Relaxed point defects in MgCdS2 (P-4m2)

Each is one defect in a periodic cell, named by the atoms that it adds and removes. Nearby atoms may have rearranged, and its site needn't be the most stable one. Unless it was free, the lattice is the bulk crystal's, which may come from another functional.

One S vacancy (Cd12Mg12S23, charge +2), relaxed in r2SCAN:
47
Lattice="-4.0884 -8.1768 -5.7382 4.0884 -8.1768 5.7382 -8.1768 4.0884 5.7382" pbc="T T T"
Cd -6.611 -6.128 -2.523
S -2.073 -12.279 -1.393
S -6.132 -8.225 -1.338
S -2.031 -8.246 -1.324
S -6.131 -4.04 -1.32
S -2.025 -4.019 -1.313
Mg -4.102 -12.232 -0.017
Mg -4.089 -8.167 0.019
Mg -4.081 -4.105 0.028
Mg 0.018 -8.175 0.063
Mg -8.173 -4.081 0.059
Mg 0.035 -4.093 0.056
S -4.097 -10.216 1.333
S -8.15 -6.154 1.34
S -4.052 -6.138 1.34
S -4.098 -2.055 1.343
S -0.039 -10.219 1.403
S -0.018 -6.132 1.359
S -8.184 -2.018 1.353
S -0.018 -2.045 1.39
Cd -6.148 -10.225 2.808
Cd -10.201 -6.139 2.806
Cd -6.078 -6.119 2.827
Cd -2.123 -10.184 2.881
Cd -2.044 -6.137 2.894
Cd -2.099 -2.085 2.869
Cd -6.094 -2.048 2.883
Cd -9.733 -2.043 3.256
S -6.067 -12.268 4.343
S -6.103 -8.199 4.355
S -2.044 -8.175 4.402
S 2.024 -8.163 4.36
S -6.168 -4.106 4.379
S -2.049 -4.095 4.389
S -6.137 0.02 4.377
Mg -8.178 -7.698 5.37
Mg -8.154 3.612 5.357
Mg -0.005 -8.215 5.731
Mg -4.08 -8.144 5.739
Mg -4.104 -4.094 5.703
Mg -4.107 -0.044 5.759
S 0.038 -6.134 7.033
S -4.098 -6.116 7.084
S -4.102 -2.076 7.078
Cd -2.031 -6.16 8.53
Cd -6.136 -6.125 8.559
Cd -6.132 -2.05 8.556

One S vacancy (Cd12Mg12S23, charge -2), relaxed in r2SCAN:
47
Lattice="-4.0884 -8.1768 -5.7382 4.0884 -8.1768 5.7382 -8.1768 4.0884 5.7382" pbc="T T T"
Mg -4.277 -8.122 -5.475
Cd -5.668 -6.567 -3.513
Cd -1.976 -10.184 -2.708
S -2.09 -7.972 -1.501
S -6.096 -4.309 -1.523
S -6.142 -8.18 -1.306
S -2.032 -4.082 -1.291
S -1.916 -12.301 -1.202
Mg -4.06 -8.155 -0.055
Mg -0.096 -8.089 -0.088
Mg -8.104 -4.14 -0.081
Mg -4.126 -4.089 -0.066
Mg -4.064 -12.285 0.049
Mg -8.165 -8.188 0.006
Mg -0.009 -4.081 0.026
S -0.074 -10.113 1.313
S -8.106 -2.135 1.31
S -4.083 -10.201 1.361
S -8.185 -6.151 1.367
S -4.075 -6.119 1.358
S 0.02 -6.12 1.394
S -4.07 -2.049 1.351
S 0.086 -2.105 1.452
Cd -10.665 -1.564 2.224
Cd -6.136 -2.037 2.85
Cd -6.128 -10.255 2.895
Cd -2.047 -10.316 2.932
Cd 1.96 -10.286 2.861
Cd -2.046 -6.153 2.892
Cd -6.125 -6.118 2.853
Cd 2.062 -6.12 2.931
Cd -2.022 -2.003 2.891
S -6.1 -8.165 4.352
S -2.034 -8.207 4.401
S 2.023 -8.207 4.373
S -6.136 -4.082 4.405
S -2.03 -4.094 4.402
S -6.139 0.002 4.404
S -6.254 -12.213 4.54
Mg -4.089 -8.247 5.774
Mg 0.014 -8.126 5.801
Mg -4.086 -4.126 5.759
Mg -7.979 -8.233 5.983
S -4.124 -6.17 7.11
S -4.092 -2.068 7.106
S -0.088 -6.099 7.158
Cd -2.1 -6.059 8.683

One S vacancy (Cd12Mg12S23, charge +1, atomic moments summing to 0.3 μB), relaxed in r2SCAN:
47
Lattice="-4.0884 -8.1768 -5.7382 4.0884 -8.1768 5.7382 -8.1768 4.0884 5.7382" pbc="T T T"
Cd -6.05 -6.127 -2.838
Cd -2.13 -6.132 -2.843
S -6.11 -8.184 -1.37
S -2.059 -8.193 -1.367
S -2.063 -4.075 -1.362
S -2.035 -12.292 -1.346
S -6.122 -4.084 -1.346
Mg -4.083 -12.263 0.011
Mg -4.087 -8.184 0.009
Mg -0.004 -8.156 -0.007
Mg -8.172 -4.093 0.019
Mg -4.089 -4.089 0.02
S -8.17 -6.148 1.344
S -4.079 -6.142 1.35
S -4.081 -10.224 1.357
S -0.003 -10.182 1.395
S -0.01 -6.135 1.356
S -0.014 -2.087 1.386
S -8.269 -2.047 1.369
S -4.118 -2.047 1.365
Cd -6.145 -10.219 2.827
Cd -2.071 -10.202 2.898
Cd -10.203 -6.147 2.856
Cd -6.119 -6.134 2.854
Cd -2.048 -6.14 2.882
Cd -2.089 -2.071 2.882
Cd -6.179 -2.05 2.865
S -6.118 -12.25 4.379
S -6.127 -8.199 4.393
S -2.041 -8.171 4.416
S 2.05 -8.146 4.399
S -6.146 -4.1 4.378
S -2.033 -4.101 4.398
S -6.139 0.009 4.368
Mg -8.169 -7.935 5.612
Mg -8.162 3.837 5.598
Mg -4.091 -4.093 5.718
Mg -8.177 -0.026 5.726
Mg -4.088 -0.002 5.71
Mg -4.084 -8.174 5.761
Mg 0.002 -8.184 5.761
S -4.067 -6.121 7.096
S 0.1 -6.13 7.103
S -4.089 -2.044 7.062
Cd -6.102 -6.116 8.604
Cd -1.993 -6.136 8.576
Cd -6.123 -2.043 8.563

One S vacancy (Cd12Mg12S23, charge -1, atomic moments summing to 0.4 μB), relaxed in r2SCAN:
47
Lattice="-4.0884 -8.1768 -5.7382 4.0884 -8.1768 5.7382 -8.1768 4.0884 5.7382" pbc="T T T"
Mg -4.183 -8.129 -5.54
Cd -5.626 -6.323 -3.332
Cd -2.525 -5.946 -3.319
Cd -2.005 -10.205 -2.778
S -2.089 -8.021 -1.487
S -6.104 -4.269 -1.493
S -6.114 -8.141 -1.391
S -2.061 -4.12 -1.372
S -1.937 -12.287 -1.234
Mg -0.075 -8.13 -0.067
Mg -8.125 -4.118 -0.057
Mg -4.116 -4.105 -0.051
Mg -4.061 -12.288 0.043
Mg -8.149 -8.162 -0.043
Mg -4.075 -8.172 -0.048
Mg -0.024 -4.091 -0.023
Mg 0.109 -12.317 0.205
S -8.216 -2.102 1.338
S -4.101 -2.067 1.348
S -4.081 -10.207 1.363
S -0.023 -10.161 1.358
S -8.18 -6.146 1.356
S -4.092 -6.141 1.362
S 0.005 -6.125 1.371
S 0.032 -2.082 1.41
Cd -6.187 -2.051 2.84
Cd -2.046 -10.283 2.926
Cd -6.133 -10.236 2.886
Cd 2.03 -10.225 2.905
Cd -2.051 -6.152 2.885
Cd -6.141 -6.144 2.879
Cd -2.057 -2.033 2.889
S -6.135 -8.19 4.418
S -2.037 -8.197 4.414
S 2.054 -8.152 4.421
S -6.143 -4.09 4.398
S -2.024 -4.098 4.406
S -6.137 -0.001 4.379
S -6.222 -12.223 4.498
Mg -4.088 -4.098 5.748
Mg -4.085 -8.215 5.785
Mg 0.007 -8.145 5.798
S -4.089 -6.136 7.113
S -4.08 -2.031 7.08
S 0.03 -6.116 7.16
Cd -2.03 -6.082 8.645
Cd -6.114 -2.017 8.628

One interstitial S atom (Cd12Mg12S25, charge -2), loosely relaxed in r2SCAN:
49
Lattice="-4.0884 -8.1768 -5.7382 4.0884 -8.1768 5.7382 -8.1768 4.0884 5.7382" pbc="T T T"
Cd -6.505 -6.089 -2.601
S -2.024 -4.071 -1.393
S -1.962 -12.298 -1.307
S -2.027 -8.148 -1.349
S -6.188 -8.218 -1.213
S -6.286 -3.966 -1.229
Mg -4.097 -4.029 -0.096
Mg -4.033 -12.301 0.025
Mg -4.069 -8.163 0.014
Mg -0.016 -4.056 0.026
Mg -8.477 -3.805 -0.014
Mg -8.176 -8.14 0.179
S 0.038 -10.292 1.301
S -4.094 -10.233 1.342
S -4.019 -6.046 1.252
S -8.27 -5.943 1.255
S -3.917 -2.046 1.336
S 0.087 -1.965 1.342
S -0.025 -6.135 1.38
S -0.43 -14.295 1.712
S -7.791 -2.001 1.658
Cd -6.156 -5.772 2.62
Cd -10.221 -2.028 2.726
Cd -2.009 -10.266 2.801
Cd -10.166 -6.152 2.93
Cd -2.083 -6.173 2.911
Cd 2.038 -6.146 2.888
Cd -1.907 -1.989 2.888
Cd -6.133 -10.254 2.988
Cd -5.797 -2.032 3.047
S -6.196 -12.666 4.033
S -6.171 -7.807 3.972
S -2.1 -8.245 4.376
S 2.122 -8.18 4.402
S -1.989 -4.084 4.386
S -6.045 -4.062 4.498
S -6.081 -0.037 4.544
Mg -4.341 -8.444 5.634
S -6.182 -10.212 5.736
Mg -7.955 -8.395 5.734
Mg 0.018 -8.226 5.666
Mg -8.154 -4.105 5.741
Mg -7.979 -12.039 5.752
Mg -4.005 -4.149 5.802
S -4.2 -6.315 6.915
S -0.083 -6.222 7.014
S -4.083 -2.087 7.137
Cd -2.19 -6.514 8.399
Cd -6.096 -6.101 8.58

One interstitial S atom (Cd12Mg12S25, charge -1, atomic moments summing to 0.7 μB), loosely relaxed in r2SCAN:
49
Lattice="-4.0884 -8.1768 -5.7382 4.0884 -8.1768 5.7382 -8.1768 4.0884 5.7382" pbc="T T T"
Cd -2.051 -6.109 -2.867
Cd -6.529 -6.074 -2.52
S -2.012 -4.04 -1.359
S -1.97 -12.291 -1.323
S -2.009 -8.172 -1.334
S -6.173 -8.224 -1.228
S -6.274 -3.948 -1.206
Mg -4.089 -4.031 -0.074
Mg -4.03 -12.281 0.013
Mg -4.058 -8.171 0.012
Mg 0.013 -4.064 0.02
Mg -8.464 -3.874 0.024
Mg -8.19 -8.161 0.126
S -3.996 -6.063 1.248
S 0.046 -10.273 1.311
S -4.075 -10.23 1.341
S -8.232 -5.999 1.282
S -3.961 -2.038 1.341
S 0.009 -6.134 1.362
S 0.079 -1.995 1.353
S -7.945 -1.978 1.56
S -0.382 -14.274 1.787
Cd -6.101 -5.885 2.643
Cd -2.005 -10.25 2.814
Cd -6.134 -10.262 2.926
Cd -2.044 -6.157 2.889
Cd -10.164 -6.147 2.918
Cd -1.942 -2.004 2.877
Cd -5.911 -2.038 2.955
S -6.094 -7.922 4.048
S -6.105 -12.59 4.054
S -2.062 -8.219 4.374
S 2.111 -8.188 4.378
S -6.064 -4.077 4.427
S -1.982 -4.084 4.378
S -6.09 -0.023 4.465
Mg -4.246 -8.33 5.647
Mg -8.07 -12.176 5.721
Mg -8.034 -8.31 5.727
Mg 0.035 -8.224 5.669
Mg -8.132 -4.1 5.739
Mg -4.02 -4.119 5.746
S -6.561 -10.284 5.845
S -4.147 -6.243 6.947
S 0.018 -6.204 7.011
S -4.084 -2.082 7.111
Cd -2.095 -6.437 8.377
Cd -6.084 -6.114 8.568
Cd -6.122 -2.052 8.619

One interstitial Mg atom (Cd12Mg13S24, charge +2), relaxed in r2SCAN:
49
Lattice="-4.0884 -8.1768 -5.7382 4.0884 -8.1768 5.7382 -8.1768 4.0884 5.7382" pbc="T T T"
Mg -4.071 -8.181 -2.869
Cd -6.311 -5.955 -2.88
S -6.009 -8.177 -1.428
S -2.139 -8.183 -1.422
S -2.033 -12.352 -1.327
S -6.124 -4.057 -1.313
S -2.032 -3.998 -1.298
Mg -0.01 -8.179 0.015
Mg -8.183 -4.082 0.005
Mg -4.091 -4.096 0.027
Mg -4.081 -8.173 0.227
S -0.048 -10.244 1.319
S -8.092 -6.153 1.312
S -0.033 -6.11 1.314
S -8.139 -2.037 1.334
S -4.135 -2.029 1.328
S 0.01 -14.421 1.431
S -4.077 -10.259 1.387
S -4.082 -6.098 1.413
S 0.02 -1.94 1.428
Cd -6.144 -10.223 2.859
Cd -2.037 -10.206 2.896
Cd -10.014 -6.331 2.869
Cd -6.115 -6.139 2.938
Cd -2.019 -6.148 2.894
Cd -2.215 -2.223 2.864
Cd -6.136 -2.033 2.901
Cd -10.038 -1.849 2.902
S -6.092 -12.284 4.343
S 2.012 -8.171 4.318
S -6.148 -8.211 4.405
S -2.044 -8.177 4.385
S -6.173 -4.076 4.4
S -2.056 -4.124 4.425
S -6.11 0.029 4.395
Mg -8.166 -8.202 5.745
Mg -4.083 -8.168 5.718
Mg 0.001 -8.178 5.7
Mg -4.124 -4.101 5.747
Mg -0.005 -4.081 5.736
Mg -8.141 0.023 5.737
Mg -4.063 -0.013 5.71
S -0.039 -6.143 7.044
S -4.115 -6.143 7.077
S -4.069 -2.032 7.054
Cd -6.169 -6.118 8.542
Cd -6.138 -2.062 8.52
Cd -2.076 -6.146 8.563
Mg -4.088 -4.09 11.245

One interstitial Mg atom (Cd12Mg13S24, charge +1, atomic moments summing to 0.5 μB), relaxed in r2SCAN:
49
Lattice="-4.0884 -8.1768 -5.7382 4.0884 -8.1768 5.7382 -8.1768 4.0884 5.7382" pbc="T T T"
Mg -4.065 -8.183 -2.866
Cd -6.301 -5.968 -2.876
S -6.004 -8.179 -1.409
S -2.147 -8.177 -1.393
S -2.034 -12.365 -1.313
S -6.128 -4.051 -1.31
S -2.033 -3.984 -1.286
Mg -0.019 -8.177 0.01
Mg -8.186 -4.082 0.001
Mg -4.094 -4.095 0.023
Mg -4.083 -8.168 0.239
S -0.044 -10.244 1.31
S -8.082 -6.155 1.295
S -0.027 -6.108 1.306
S -8.136 -2.036 1.324
S -4.138 -2.031 1.325
S 0.011 -14.43 1.408
S -4.075 -10.262 1.39
S -4.076 -6.089 1.421
S 0.023 -1.931 1.404
Cd -6.145 -10.222 2.861
Cd -2.029 -10.209 2.897
Cd -10.007 -6.32 2.883
Cd -6.12 -6.139 2.936
Cd -2.007 -6.144 2.896
Cd -2.199 -2.215 2.861
Cd -6.137 -2.033 2.9
Cd -10.041 -1.852 2.912
S -6.095 -12.285 4.34
S 1.999 -8.171 4.313
S -6.149 -8.21 4.409
S -2.047 -8.176 4.385
S -6.176 -4.076 4.405
S -2.061 -4.129 4.432
S -6.114 0.026 4.399
Mg -8.169 -8.212 5.747
Mg -4.085 -8.17 5.715
Mg -0.004 -8.182 5.702
Mg -4.127 -4.103 5.743
Mg -0.007 -4.082 5.734
Mg -8.144 0.033 5.74
Mg -4.06 -0.014 5.702
S -0.044 -6.144 7.04
S -4.068 -2.035 7.046
S -4.116 -6.144 7.072
Cd -6.169 -6.121 8.546
Cd -6.135 -2.055 8.523
Cd -2.074 -6.15 8.565
Mg -4.098 -4.092 11.232

S in place of one Mg atom (Cd12Mg11S25, charge +2), loosely relaxed in r2SCAN:
48
Lattice="-4.0884 -8.1768 -5.7382 4.0884 -8.1768 5.7382 -8.1768 4.0884 5.7382" pbc="T T T"
Cd -2.031 -10.203 -2.85
Cd -2.071 -6.142 -2.853
Cd -6.126 -6.104 -2.802
S -6.093 -8.184 -1.365
S -2.06 -12.24 -1.324
S -2.043 -8.182 -1.35
S -6.239 -4.072 -1.294
S -2.078 -4.11 -1.316
Mg -4.115 -12.245 0.018
Mg -4.071 -8.198 0.021
Mg -4.148 -4.109 0.011
Mg -8.208 -4.093 0.132
S -8.21 -6.173 1.344
S 0.003 -2.162 1.293
S -8.222 -2.016 1.348
S -4.072 -2.045 1.33
S -0.027 -14.093 1.409
S -4.084 -10.238 1.417
S 0.005 -10.148 1.42
S -4.086 -6.15 1.352
S 0.031 -6.17 1.407
Cd -6.182 -10.014 2.76
Cd -6.132 -6.123 2.84
Cd -6.138 -2.076 2.816
Cd -2.036 -10.211 2.934
Cd -2.057 -6.13 2.867
Cd -2.07 -2.034 2.866
S -6.146 -4.089 4.348
S -6.511 -12.32 4.444
S -6.124 -8.154 4.399
S -1.926 -8.15 4.414
S 2.395 -8.225 4.433
S -2.018 -4.074 4.356
S -6.131 -0.034 4.363
Mg -4.087 -4.084 5.647
Mg -4.03 -8.196 5.676
Mg -8.174 -8.044 5.735
Mg -8.16 -4.077 5.727
Mg -8.178 -0.135 5.677
Mg -4.064 0.003 5.676
S -8.166 4.026 5.686
Mg 0.057 -8.155 5.832
S -4.092 -6.127 7.006
S -4.089 -2.056 7.027
S 0.023 -6.099 7.128
Cd -6.081 -6.339 8.507
Cd -2.089 -6.346 8.461
Cd -6.069 -1.871 8.535

S in place of one Mg atom (Cd12Mg11S25, charge -2), loosely relaxed in r2SCAN:
48
Lattice="-4.0884 -8.1768 -5.7382 4.0884 -8.1768 5.7382 -8.1768 4.0884 5.7382" pbc="T T T"
Cd -2.115 -10.343 -2.899
Cd -6.603 -6.247 -2.67
S -2.006 -12.371 -1.351
S -2.039 -8.232 -1.412
S -1.963 -4.147 -1.397
S -6.209 -8.326 -1.319
S -6.23 -4.055 -1.28
Mg -4.091 -8.221 -0.083
Mg -4.06 -4.147 -0.14
Mg -8.274 -4.051 0.026
S 0.023 -10.225 1.21
S -4.08 -10.275 1.258
S -4.063 -6.169 1.257
S 0.033 -6.169 1.308
S -8.187 -6.141 1.347
S -4.042 -2.131 1.286
S 0.036 -2.08 1.32
S -8.047 -1.998 1.343
S -0.397 -13.57 2.125
Cd -2.003 -10.34 2.748
Cd -2.017 -6.19 2.799
Cd -6.103 -6.109 2.785
Cd -10.151 -2.132 2.773
Cd -1.952 -2.142 2.76
Cd -6.021 -2.023 2.842
Cd -6.092 -10.291 2.867
Cd 1.968 -10.221 2.871
Cd 2.034 -6.311 2.936
S -6.093 -12.281 4.333
S -2.051 -8.259 4.274
S -6.076 -8.143 4.271
S -6.096 -4.085 4.334
S 2.039 -8.284 4.403
S -2.044 -4.163 4.353
S -6.109 -0.016 4.381
Mg 0.008 -8.275 5.633
Mg -8.094 -8.344 5.711
Mg -4.068 -8.194 5.663
Mg 0.025 -4.184 5.703
Mg -8.165 -4.09 5.665
Mg -4.076 -4.119 5.727
Mg -4.127 -0.052 5.802
Mg -8.156 0.016 5.761
S -7.607 -10.72 6.385
S -4.155 -6.176 7.036
S -0.178 -6.244 7.021
S -4.099 -2.101 7.108
Cd -2.182 -6.103 8.636

S in place of one Mg atom (Cd12Mg11S25, charge -1, atomic moments summing to 0.6 μB), loosely relaxed in r2SCAN:
48
Lattice="-4.0884 -8.1768 -5.7382 4.0884 -8.1768 5.7382 -8.1768 4.0884 5.7382" pbc="T T T"
Cd -2.135 -10.279 -2.955
Cd -6.352 -6.195 -2.701
S -2.073 -12.3 -1.397
S -2.033 -8.255 -1.359
S -6.162 -8.275 -1.32
S -6.126 -4.079 -1.32
S -2.024 -4.062 -1.321
Mg -4.083 -8.203 -0.026
Mg -8.201 -4.107 -0.009
Mg -4.069 -4.098 0.008
Mg 0.011 -4.049 0.056
S 0.005 -10.286 1.248
S -4.062 -10.251 1.297
S -8.177 -6.155 1.344
S -4.071 -6.16 1.325
S -0.019 -6.166 1.303
S -0.015 -2.034 1.314
S -8.189 -2.059 1.353
S -4.092 -2.076 1.372
S -0.033 -13.885 1.797
Cd -6.104 -10.277 2.838
Cd -2.005 -10.275 2.794
Cd 2.008 -10.233 2.822
Cd -6.126 -6.133 2.831
Cd -1.965 -2.13 2.813
Cd -2.023 -6.182 2.859
Cd 2.003 -6.22 2.88
Cd -6.125 -2.051 2.868
Cd -10.059 -2.065 3.037
S -6.027 -12.293 4.293
S -6.083 -8.186 4.315
S 1.974 -8.245 4.314
S -2.044 -8.245 4.351
S -6.126 -4.106 4.369
S -2.056 -4.149 4.393
S -6.14 -0.025 4.387
Mg -8.164 -8.293 5.59
Mg -4.08 -8.208 5.703
Mg 0.022 -8.244 5.693
Mg -8.169 -4.13 5.725
Mg -4.092 -4.117 5.744
Mg 0.007 -4.136 5.719
S -8.103 -10.992 5.835
Mg -4.116 -0.044 5.765
S -4.096 -6.183 7.056
S -0.011 -6.195 7.061
S -4.104 -2.081 7.099
Cd -2.078 -6.149 8.607

S in place of one Cd atom (Cd11Mg12S25, charge +4), loosely relaxed in r2SCAN:
48
Lattice="-4.0884 -8.1768 -5.7382 4.0884 -8.1768 5.7382 -8.1768 4.0884 5.7382" pbc="T T T"
S -3.767 -6.117 -4.046
S -2.07 -6.138 -2.879
Cd -6.377 -6.078 -2.626
S -2.063 -7.835 -1.748
S -2.076 -4.442 -1.721
S -6.139 -8.229 -1.433
S -1.991 -12.258 -1.288
S -6.237 -3.976 -1.291
Mg -4.081 -12.221 -0.002
Mg -4.231 -8.109 0.009
Mg -8.286 -4.173 0.013
Mg -4.261 -4.175 0.055
S -4.048 -10.147 1.274
S -0.089 -10.116 1.349
S -8.127 -6.166 1.345
S -0.072 -2.182 1.261
S -4.09 -2.102 1.285
S -4.031 -6.151 1.367
S -0.017 -6.149 1.417
S -8.532 -2.019 1.714
Cd -10.237 -6.519 2.592
Cd -6.12 -10.202 2.757
Cd -2.071 -2.142 2.845
Cd -2.132 -10.12 2.895
Cd -6.084 -6.193 2.864
Cd 2.072 -6.135 2.915
Cd -2.045 -6.169 2.975
Cd -5.842 -2.073 3.065
S -6.091 0.035 4.343
S -6.126 -12.202 4.352
S -6.125 -8.227 4.379
S -6.101 -4.155 4.382
S -2.023 -4.099 4.404
S -2.091 -8.202 4.515
S 2.063 -8.163 4.486
Mg -8.097 -7.99 5.698
Mg -4.165 -8.015 5.73
Mg -4.042 -4.08 5.747
Mg -8.063 -0.153 5.707
Mg -4.052 -0.041 5.722
Mg -8.099 3.915 5.675
Mg -0.016 -8.166 5.789
Mg -8.054 -3.995 5.763
S 0.079 -6.092 7.075
S -4.124 -2.047 7.089
S -4.064 -6.092 7.153
Cd -6.163 -5.78 8.409
Cd -1.969 -6.078 8.58

Mg in place of one S atom (Cd12Mg13S23, charge +2), relaxed in r2SCAN:
48
Lattice="-4.0884 -8.1768 -5.7382 4.0884 -8.1768 5.7382 -8.1768 4.0884 5.7382" pbc="T T T"
Cd -2.381 -6.139 -3.005
Cd -5.34 -6.126 -2.795
S -2.092 -8.164 -1.382
S -6.078 -8.127 -1.367
S -2.076 -4.104 -1.388
S -6.081 -4.149 -1.326
S -1.99 -12.343 -1.231
Mg -8.147 -8.147 -0.065
Mg -4.091 -8.209 0.043
Mg -0.044 -8.083 -0.023
Mg -8.12 -4.12 0.027
Mg -4.072 -4.063 0.052
Mg -1.818 -14.301 0.208
S -4.054 -6.139 1.344
S -4.07 -10.221 1.411
S -8.166 -6.169 1.378
S -0.048 -6.123 1.403
S -0.028 -2.205 1.434
S -8.367 -2.077 1.387
S -4.15 -2.052 1.419
S -0.009 -10.037 1.48
Cd -6.075 -6.108 2.836
Cd -10.202 -6.05 2.82
Cd -6.142 -10.195 2.864
Cd -2.091 -6.144 2.931
Cd -6.267 -2.076 2.859
Cd -2.118 -2.006 2.926
Cd -2.084 -10.265 2.979
S -6.052 -12.272 4.357
S -6.098 -8.163 4.396
S -2.08 -8.187 4.437
S -6.177 -4.103 4.396
S -2.072 -4.078 4.395
S -6.137 -0.013 4.367
S 2.118 -8.079 4.499
Mg -8.061 -7.65 5.594
Mg -8.024 3.603 5.57
Mg -4.118 -4.083 5.717
Mg -8.193 -0.088 5.693
Mg -4.094 -8.192 5.813
Mg -0.103 -8.238 5.806
Mg -0.122 -4.035 5.801
S -4.044 -2.02 7.046
S -4.033 -6.102 7.123
S 0.161 -6.135 7.094
Cd -6.103 -2.021 8.423
Cd -6.078 -6.201 8.576
Cd -1.958 -6.167 8.602

Mg in place of one S atom (Cd12Mg13S23, charge +4), relaxed in r2SCAN:
48
Lattice="-4.0884 -8.1768 -5.7382 4.0884 -8.1768 5.7382 -8.1768 4.0884 5.7382" pbc="T T T"
Cd -6.723 -6.296 -2.537
S -2.114 -12.291 -1.475
S -2.152 -4.115 -1.483
S -6.008 -4.114 -1.421
S -2.008 -8.368 -1.326
S -6.146 -8.282 -1.303
Mg -4.082 -8.218 -0.017
Mg 0.023 -8.188 0.041
Mg -8.187 -4.155 0.046
Mg -4.047 -4.172 0.259
S -4.156 -10.273 1.269
S -8.14 -6.205 1.317
S -0.06 -6.162 1.305
S -8.115 -2.09 1.303
S -0.077 -2.063 1.291
S -0.04 -10.358 1.408
S -4.019 -6.252 1.374
S -4.085 -2.078 1.379
Cd -10.265 -6.188 2.686
Cd -6.205 -10.285 2.757
Cd -6.067 -6.211 2.806
Mg -0.018 -12.142 2.932
Cd -2.35 -10.032 2.872
Cd -2.013 -6.161 2.921
Cd -6.081 -2.119 2.916
Cd -2.066 -2.105 2.88
Cd -9.595 -2.245 3.219
S -6.004 -12.325 4.279
S -6.093 -8.286 4.33
S -6.167 -0.026 4.344
S -2.012 -8.191 4.435
S 2.048 -8.148 4.352
S -6.193 -4.207 4.37
S -2.041 -4.12 4.358
Mg -8.192 -7.589 5.083
Mg -4.096 -4.124 5.638
Mg 0.035 -8.274 5.738
Mg -4.088 -8.209 5.712
Mg -0.013 -4.105 5.668
Mg -4.147 -0.104 5.752
Mg -8.135 -0.035 5.761
S -4.025 -6.162 6.994
S 0.052 -6.17 6.98
S -4.143 -2.142 7.04
Cd -2.003 -6.22 8.492
Cd -5.94 -5.933 8.48
Cd -6.162 -2.056 8.5
Mg -4.007 -4.525 11.057

Mg in place of one S atom (Cd12Mg13S23, charge -2), loosely relaxed in r2SCAN:
48
Lattice="-4.0884 -8.1768 -5.7382 4.0884 -8.1768 5.7382 -8.1768 4.0884 5.7382" pbc="T T T"
Cd -2.498 -6.096 -3.11
Cd -5.346 -6.083 -2.807
Cd -2.067 -10.17 -2.734
S -2.079 -12.322 -1.26
S -1.978 -8.145 -1.257
S -6.099 -8.169 -1.192
S -1.933 -4.077 -1.238
S -6.077 -4.041 -1.173
Mg -4.025 -8.187 0.046
Mg -3.992 -4.042 0.042
Mg 0.018 -8.276 0.081
Mg -8.128 -8.161 0.08
Mg -8.114 -4.045 0.104
Mg -2.134 -14.375 0.376
S 0.045 -10.452 1.288
S -4.13 -10.276 1.337
S 0.101 -1.819 1.324
S -8.197 -6.125 1.442
S -4.075 -6.108 1.356
S 0.038 -6.124 1.364
S -8.179 -1.999 1.439
S -4.1 -1.977 1.377
Cd -2.032 -10.488 2.752
Cd -1.991 -1.753 2.765
Cd 2.009 -10.317 2.911
Cd -6.104 -6.082 2.877
Cd -2.03 -6.119 2.857
Cd -6.156 -2.033 2.902
Cd -6.12 -10.222 2.961
S -2.19 -8.306 4.142
S -2.187 -3.943 4.169
S -5.969 -12.338 4.346
S 1.999 -8.192 4.437
S -6.067 -8.124 4.364
S -6.133 -4.074 4.44
S -6.068 0.009 4.444
Mg -0.23 -8.35 5.519
Mg -0.22 -3.972 5.555
Mg -4.058 -8.206 5.746
Mg -4.07 -4.096 5.738
Mg -8.106 0.119 5.821
Mg -7.857 -11.789 5.858
Mg -7.901 -8.717 5.924
S -0.419 -6.17 6.597
S -4.103 -6.136 7.108
S -4.061 -2.072 7.126
Cd -1.995 -6.188 8.595
Cd -6.105 -2.07 8.609

Mg in place of one S atom (Cd12Mg13S23, charge -4), relaxed in r2SCAN:
48
Lattice="-4.0884 -8.1768 -5.7382 4.0884 -8.1768 5.7382 -8.1768 4.0884 5.7382" pbc="T T T"
Cd -2.956 -6.662 -4.034
Cd -2.176 -9.868 -2.89
Cd -5.12 -5.665 -2.431
S -2.15 -11.914 -1.396
S -2.069 -4.361 -1.259
S -2.03 -7.981 -1.245
S -6.053 -7.988 -0.984
S -6.047 -3.806 -0.918
Mg -0.077 -12.379 -0.089
Mg 0.006 -4.423 0.023
Mg -8.172 -8.172 0.101
Mg -0.034 -8.165 0.111
Mg -8.255 -4.026 0.119
Mg -3.97 -8.121 0.172
Mg -3.874 -3.913 0.274
Mg -1.674 -14.621 0.786
S 0.03 -10.33 1.287
S 0.083 -2.394 1.268
S -4.047 -10.241 1.446
S -8.203 -6.088 1.431
S -8.313 -1.992 1.449
S -3.99 -6.044 1.522
S 0.223 -6.268 1.602
S -3.977 -1.864 1.56
Cd -1.681 -0.599 2.271
Cd -6.171 -2.095 2.783
Cd -1.948 -10.355 2.873
Cd -6.139 -10.268 2.89
Cd -6.115 -6.083 2.881
Cd -1.866 -5.962 2.992
S -5.999 -12.455 4.206
S 2.013 -8.585 4.241
S -2.076 -8.205 4.283
S -2.166 -3.87 4.33
S -6.119 -8.176 4.358
S -6.17 -4.083 4.447
S -6.086 -0.079 4.391
Mg -0.033 -8.328 5.602
Mg -0.139 -3.935 5.585
Mg -8.087 3.678 5.591
Mg -4.056 -8.264 5.713
Mg -4.082 -4.112 5.75
S -0.059 -6.122 6.699
S -4.063 -6.218 7.058
S -4.131 -2.081 7.167
Cd -1.893 -6.339 8.449
Cd -6.135 -6.596 8.564
Cd -5.542 -2.054 9.324
